Relaxed structures from a DFT study of COH adsorbed on Ni/Si-terminated NiSi(111)

They can include metastable forms and reference structures, such as a clean host or a free molecule. Learned potentials proposed many of the starting structures, and made any amorphous part.

A slab (CHNi42OSi48), relaxed in rev-vdW-DF2 with the first 51 atoms held:
93
Lattice="12.2077 0 0 -3.6401 9.4845 0 0 0 25" pbc="T T F"
Si 10.925 0.632 6
Si 5.643 3.794 6
Si 0.36 6.955 6
Ni 10.224 2.833 6.214
Ni 4.942 5.995 6.214
Ni -0.341 9.156 6.214
Si 5.426 0.475 6.349
Si 0.144 3.637 6.349
Si 7.069 6.798 6.349
Si 1.746 1.488 6.425
Si 8.671 4.65 6.425
Si 3.389 7.811 6.425
Ni 3.874 2.291 6.56
Ni -1.409 5.453 6.56
Ni 5.516 8.614 6.56
Si 8.455 1.331 6.774
Si 3.172 4.492 6.774
Si -2.11 7.654 6.774
Ni 6.365 2.25 7.511
Ni 1.083 5.412 7.511
Ni 8.008 8.573 7.511
Ni -0.119 1.743 7.78
Ni 6.806 4.905 7.78
Ni 1.523 8.066 7.78
Si 9.998 2.662 8.517
Si 4.716 5.824 8.517
Si -0.567 8.985 8.517
Ni 2.372 1.702 8.731
Ni 9.297 4.863 8.731
Ni 4.015 8.025 8.731
Si 6.102 0.357 8.942
Si 4.499 2.505 8.866
Si 0.82 3.518 8.942
Si -0.783 5.667 8.866
Si 7.745 6.68 8.942
Si 6.142 8.828 8.866
Ni 8.229 1.16 9.077
Ni 2.947 4.321 9.077
Ni -2.336 7.483 9.077
Si 0.603 0.2 9.291
Si 7.528 3.361 9.291
Si 2.246 6.522 9.291
Ni 10.721 1.119 10.028
Ni 5.438 4.28 10.028
Ni 0.156 7.441 10.028
Ni 4.236 0.612 10.296
Ni -1.046 3.773 10.296
Ni 5.879 6.934 10.296
Si 2.147 1.531 11.033
Si 9.072 4.692 11.033
Si 3.789 7.854 11.033
Ni 1.437 3.722 11.219
Ni 8.382 6.865 11.217
Ni 6.71 0.565 11.298
Si 8.854 1.345 11.406
Si 3.575 4.487 11.421
Si -1.692 7.675 11.416
Si 6.866 8.684 11.445
Si 5.171 2.37 11.499
Si -0.116 5.531 11.501
Ni 0.398 0.007 11.578
Ni 7.312 3.169 11.567
Ni 2.027 6.328 11.579
Si -0.303 2.233 11.801
Si 6.604 5.385 11.796
Si 1.291 8.53 11.789
Ni 4.479 6.28 12.533
Ni 9.761 3.141 12.571
Ni -0.797 9.482 12.556
Ni 4.971 8.856 12.724
Ni 3.305 2.608 12.903
Ni -1.996 5.813 12.863
Si 1.247 3.45 13.629
Si 8.184 6.662 13.622
Si 6.607 0.212 13.664
Ni 5.826 2.507 13.73
Ni 0.424 5.702 13.739
Ni 7.339 8.879 13.711
Si 0.911 0.087 13.947
Si 9.459 1.195 13.946
Si 7.907 3.485 13.865
Ni -0.552 1.897 13.999
Si 4.209 4.407 14.037
Ni 6.369 5.103 14.002
Si 2.564 6.345 13.954
Si -1.063 7.608 14.048
Ni 1.17 8.208 14.008
Si 4.192 0.913 14.235
Si 5.807 7.285 14.241
Si -1.119 4.102 14.273
C 7.626 1.54 14.717
O 7.568 1.526 16.107
H 6.667 1.272 16.393

A slab (CHNi42OSi48), relaxed in rev-vdW-DF2 with the first 51 atoms held:
93
Lattice="12.2077 0 0 -3.6401 9.4845 0 0 0 25" pbc="T T F"
Si 10.925 0.632 6
Si 5.643 3.794 6
Si 0.36 6.955 6
Ni 10.224 2.833 6.214
Ni 4.942 5.995 6.214
Ni -0.341 9.156 6.214
Si 5.426 0.475 6.349
Si 0.144 3.637 6.349
Si 7.069 6.798 6.349
Si 1.746 1.488 6.425
Si 8.671 4.65 6.425
Si 3.389 7.811 6.425
Ni 3.874 2.291 6.56
Ni -1.409 5.453 6.56
Ni 5.516 8.614 6.56
Si 8.455 1.331 6.774
Si 3.172 4.492 6.774
Si -2.11 7.654 6.774
Ni 6.365 2.25 7.511
Ni 1.083 5.412 7.511
Ni 8.008 8.573 7.511
Ni -0.119 1.743 7.78
Ni 6.806 4.905 7.78
Ni 1.523 8.066 7.78
Si 9.998 2.662 8.517
Si 4.716 5.824 8.517
Si -0.567 8.985 8.517
Ni 2.372 1.702 8.731
Ni 9.297 4.863 8.731
Ni 4.015 8.025 8.731
Si 6.102 0.357 8.942
Si 4.499 2.505 8.866
Si 0.82 3.518 8.942
Si -0.783 5.667 8.866
Si 7.745 6.68 8.942
Si 6.142 8.828 8.866
Ni 8.229 1.16 9.077
Ni 2.947 4.321 9.077
Ni -2.336 7.483 9.077
Si 0.603 0.2 9.291
Si 7.528 3.361 9.291
Si 2.246 6.522 9.291
Ni 10.721 1.119 10.028
Ni 5.438 4.28 10.028
Ni 0.156 7.441 10.028
Ni 4.236 0.612 10.296
Ni -1.046 3.773 10.296
Ni 5.879 6.934 10.296
Si 2.147 1.531 11.033
Si 9.072 4.692 11.033
Si 3.789 7.854 11.033
Ni 6.707 0.554 11.239
Ni 1.444 3.734 11.239
Ni 8.363 6.865 11.236
Si 8.828 1.282 11.395
Si 3.583 4.5 11.424
Si -1.702 7.637 11.424
Si 5.179 2.368 11.496
Si -0.111 5.523 11.517
Si 6.812 8.674 11.492
Ni 7.314 3.165 11.571
Ni 2.015 6.32 11.588
Ni -3.241 9.47 11.575
Si -0.26 2.218 11.733
Si 6.575 5.388 11.788
Si 1.34 8.545 11.799
Ni 9.8 3.053 12.357
Ni -0.772 9.434 12.53
Ni 4.451 6.297 12.571
Ni 3.308 2.598 12.867
Ni -2.014 5.713 12.862
Ni 4.959 8.973 12.928
Si 8.175 6.548 13.626
Si 6.591 0.264 13.681
Ni 5.828 2.521 13.714
Si 1.277 3.458 13.672
Ni 7.396 8.802 13.725
Ni 0.328 5.559 13.832
Ni -0.269 1.74 13.883
Si 7.979 3.457 13.909
Si 9.705 1.279 13.994
Ni 6.374 5.055 13.984
Si 2.488 6.255 13.963
Si -1.034 7.497 14.016
Ni 1.154 8.141 13.983
Si -2.654 9.318 13.967
Si 4.206 4.368 14.054
Si 4.268 0.895 14.189
Si -1.358 3.852 14.238
Si 5.824 7.245 14.247
C 9.332 2.797 15.187
O 9.094 2.635 16.534
H 8.714 3.454 16.904

A slab (CHNi42OSi48), relaxed in rev-vdW-DF2 with the first 51 atoms held:
93
Lattice="12.2077 0 0 -3.6401 9.4845 0 0 0 25" pbc="T T F"
Si 10.925 0.632 6
Si 5.643 3.794 6
Si 0.36 6.955 6
Ni 10.224 2.833 6.214
Ni 4.942 5.995 6.214
Ni -0.341 9.156 6.214
Si 5.426 0.475 6.349
Si 0.144 3.637 6.349
Si 7.069 6.798 6.349
Si 1.746 1.488 6.425
Si 8.671 4.65 6.425
Si 3.389 7.811 6.425
Ni 3.874 2.291 6.56
Ni -1.409 5.453 6.56
Ni 5.516 8.614 6.56
Si 8.455 1.331 6.774
Si 3.172 4.492 6.774
Si -2.11 7.654 6.774
Ni 6.365 2.25 7.511
Ni 1.083 5.412 7.511
Ni 8.008 8.573 7.511
Ni -0.119 1.743 7.78
Ni 6.806 4.905 7.78
Ni 1.523 8.066 7.78
Si 9.998 2.662 8.517
Si 4.716 5.824 8.517
Si -0.567 8.985 8.517
Ni 2.372 1.702 8.731
Ni 9.297 4.863 8.731
Ni 4.015 8.025 8.731
Si 6.102 0.357 8.942
Si 4.499 2.505 8.866
Si 0.82 3.518 8.942
Si -0.783 5.667 8.866
Si 7.745 6.68 8.942
Si 6.142 8.828 8.866
Ni 8.229 1.16 9.077
Ni 2.947 4.321 9.077
Ni -2.336 7.483 9.077
Si 0.603 0.2 9.291
Si 7.528 3.361 9.291
Si 2.246 6.522 9.291
Ni 10.721 1.119 10.028
Ni 5.438 4.28 10.028
Ni 0.156 7.441 10.028
Ni 4.236 0.612 10.296
Ni -1.046 3.773 10.296
Ni 5.879 6.934 10.296
Si 2.147 1.531 11.033
Si 9.072 4.692 11.033
Si 3.789 7.854 11.033
Ni 6.739 0.542 11.217
Ni 8.362 6.883 11.219
Ni 1.427 3.726 11.299
Si 8.873 1.352 11.416
Si 5.223 2.361 11.445
Si 3.571 4.506 11.406
Si -1.708 7.648 11.421
Si -0.112 5.532 11.499
Si 6.809 8.692 11.501
Ni 0.384 0.005 11.579
Ni 7.323 3.169 11.577
Ni 2.029 6.33 11.567
Si -0.352 2.207 11.789
Si 6.622 5.394 11.801
Si 1.321 8.547 11.796
Ni -0.804 9.442 12.533
Ni 9.768 3.16 12.556
Ni 4.478 6.303 12.572
Ni 3.328 2.533 12.724
Ni -1.978 5.77 12.903
Ni 4.929 8.975 12.863
Si 6.541 0.34 13.622
Si 8.172 6.612 13.629
Ni 5.696 2.557 13.712
Si 1.325 3.372 13.665
Ni 0.543 5.669 13.729
Ni 7.349 8.864 13.739
Si 7.836 3.249 13.947
Si 4.175 4.357 13.947
Si 2.624 6.647 13.864
Si 0.921 0.023 13.953
Si 9.501 1.285 14.048
Ni -0.473 1.885 14.008
Ni 6.372 5.059 14
Si -1.074 7.569 14.037
Ni 1.086 8.265 14.002
Si 4.164 0.963 14.241
Si -1.091 4.075 14.235
Si 5.805 7.265 14.273
C 2.34 4.703 14.717
O 2.28 4.696 16.108
H 1.38 4.437 16.392

A slab (CHNi42OSi48), relaxed in rev-vdW-DF2 with the first 51 atoms held:
93
Lattice="12.2077 0 0 -3.6401 9.4845 0 0 0 25" pbc="T T F"
Si 10.925 0.632 6
Si 5.643 3.794 6
Si 0.36 6.955 6
Ni 10.224 2.833 6.214
Ni 4.942 5.995 6.214
Ni -0.341 9.156 6.214
Si 5.426 0.475 6.349
Si 0.144 3.637 6.349
Si 7.069 6.798 6.349
Si 1.746 1.488 6.425
Si 8.671 4.65 6.425
Si 3.389 7.811 6.425
Ni 3.874 2.291 6.56
Ni -1.409 5.453 6.56
Ni 5.516 8.614 6.56
Si 8.455 1.331 6.774
Si 3.172 4.492 6.774
Si -2.11 7.654 6.774
Ni 6.365 2.25 7.511
Ni 1.083 5.412 7.511
Ni 8.008 8.573 7.511
Ni -0.119 1.743 7.78
Ni 6.806 4.905 7.78
Ni 1.523 8.066 7.78
Si 9.998 2.662 8.517
Si 4.716 5.824 8.517
Si -0.567 8.985 8.517
Ni 2.372 1.702 8.731
Ni 9.297 4.863 8.731
Ni 4.015 8.025 8.731
Si 6.102 0.357 8.942
Si 4.499 2.505 8.866
Si 0.82 3.518 8.942
Si -0.783 5.667 8.866
Si 7.745 6.68 8.942
Si 6.142 8.828 8.866
Ni 8.229 1.16 9.077
Ni 2.947 4.321 9.077
Ni -2.336 7.483 9.077
Si 0.603 0.2 9.291
Si 7.528 3.361 9.291
Si 2.246 6.522 9.291
Ni 10.721 1.119 10.028
Ni 5.438 4.28 10.028
Ni 0.156 7.441 10.028
Ni 4.236 0.612 10.296
Ni -1.046 3.773 10.296
Ni 5.879 6.934 10.296
Si 2.147 1.531 11.033
Si 9.072 4.692 11.033
Si 3.789 7.854 11.033
Ni 6.726 0.55 11.231
Ni 8.37 6.885 11.211
Ni 1.427 3.73 11.297
Si 8.866 1.346 11.413
Si 5.199 2.376 11.439
Si 3.573 4.51 11.409
Si -1.703 7.683 11.411
Si -0.133 5.543 11.486
Si 6.814 8.69 11.503
Ni 0.382 0.004 11.571
Ni 7.326 3.172 11.578
Ni 2.017 6.321 11.558
Si -0.34 2.2 11.785
Si 6.627 5.397 11.795
Si 1.307 8.542 11.805
Ni 9.786 3.157 12.539
Ni 4.453 6.294 12.632
Ni -0.822 9.473 12.572
Ni 3.322 2.561 12.767
Ni -2.021 5.797 12.855
Ni 4.925 8.943 12.862
Si 6.554 0.278 13.628
Si 1.192 3.506 13.643
Si 8.183 6.673 13.614
Ni 5.776 2.523 13.666
Ni 0.438 5.775 13.692
Ni 7.351 8.905 13.737
Si 2.557 6.697 13.836
Si 7.893 3.246 13.945
Si 4.32 4.339 13.919
Si 0.911 0.142 13.951
Si 9.485 1.278 14.033
Ni -0.52 1.938 13.996
Ni 6.452 5.061 14.004
Si -1.149 7.594 14.039
Ni 1.03 8.284 14.016
Si 4.219 0.975 14.233
Si -1.146 4.144 14.273
Si 5.848 7.274 14.297
C 2.707 3.757 14.715
O 2.668 3.257 15.981
H 3.533 3.377 16.424

A slab (CHNi42OSi48), relaxed in rev-vdW-DF2 with the first 51 atoms held:
93
Lattice="12.2077 0 0 -3.6401 9.4845 0 0 0 25" pbc="T T F"
Si 10.925 0.632 6
Si 5.643 3.794 6
Si 0.36 6.955 6
Ni 10.224 2.833 6.214
Ni 4.942 5.995 6.214
Ni -0.341 9.156 6.214
Si 5.426 0.475 6.349
Si 0.144 3.637 6.349
Si 7.069 6.798 6.349
Si 1.746 1.488 6.425
Si 8.671 4.65 6.425
Si 3.389 7.811 6.425
Ni 3.874 2.291 6.56
Ni -1.409 5.453 6.56
Ni 5.516 8.614 6.56
Si 8.455 1.331 6.774
Si 3.172 4.492 6.774
Si -2.11 7.654 6.774
Ni 6.365 2.25 7.511
Ni 1.083 5.412 7.511
Ni 8.008 8.573 7.511
Ni -0.119 1.743 7.78
Ni 6.806 4.905 7.78
Ni 1.523 8.066 7.78
Si 9.998 2.662 8.517
Si 4.716 5.824 8.517
Si -0.567 8.985 8.517
Ni 2.372 1.702 8.731
Ni 9.297 4.863 8.731
Ni 4.015 8.025 8.731
Si 6.102 0.357 8.942
Si 4.499 2.505 8.866
Si 0.82 3.518 8.942
Si -0.783 5.667 8.866
Si 7.745 6.68 8.942
Si 6.142 8.828 8.866
Ni 8.229 1.16 9.077
Ni 2.947 4.321 9.077
Ni -2.336 7.483 9.077
Si 0.603 0.2 9.291
Si 7.528 3.361 9.291
Si 2.246 6.522 9.291
Ni 10.721 1.119 10.028
Ni 5.438 4.28 10.028
Ni 0.156 7.441 10.028
Ni 4.236 0.612 10.296
Ni -1.046 3.773 10.296
Ni 5.879 6.934 10.296
Si 2.147 1.531 11.033
Si 9.072 4.692 11.033
Si 3.789 7.854 11.033
Ni 6.724 0.567 11.228
Ni 1.447 3.716 11.218
Ni 8.353 6.859 11.255
Si 8.854 1.332 11.393
Si 3.58 4.499 11.411
Si -1.712 7.656 11.427
Si 5.19 2.372 11.492
Si -0.116 5.527 11.486
Si 6.802 8.698 11.494
Ni 7.325 3.201 11.61
Ni 2.017 6.321 11.574
Ni -3.257 9.477 11.585
Si -0.285 2.217 11.774
Si 6.56 5.393 11.802
Si 1.331 8.546 11.787
Ni 9.819 3.098 12.468
Ni 4.444 6.306 12.542
Ni -0.79 9.459 12.545
Ni 3.306 2.605 12.846
Ni -2.007 5.722 12.873
Ni 4.917 8.97 12.861
Si 6.536 0.268 13.624
Si 1.302 3.43 13.625
Si 8.135 6.657 13.597
Ni 5.757 2.548 13.729
Ni 0.418 5.678 13.723
Ni 7.338 8.833 13.76
Si 7.929 3.269 13.939
Si 2.549 6.378 13.942
Si 9.487 1.283 14.031
Ni -0.487 1.82 13.964
Ni 6.263 5.102 13.99
Si -1.062 7.569 14.016
Ni 1.131 8.191 13.978
Si -2.707 9.482 13.953
Si 4.13 4.4 14.068
Si 4.216 0.922 14.233
Si -1.024 4.01 14.217
Si 5.711 7.295 14.265
C 8.208 5.034 14.666
O 8.499 5.096 16.008
H 8.44 6.019 16.329
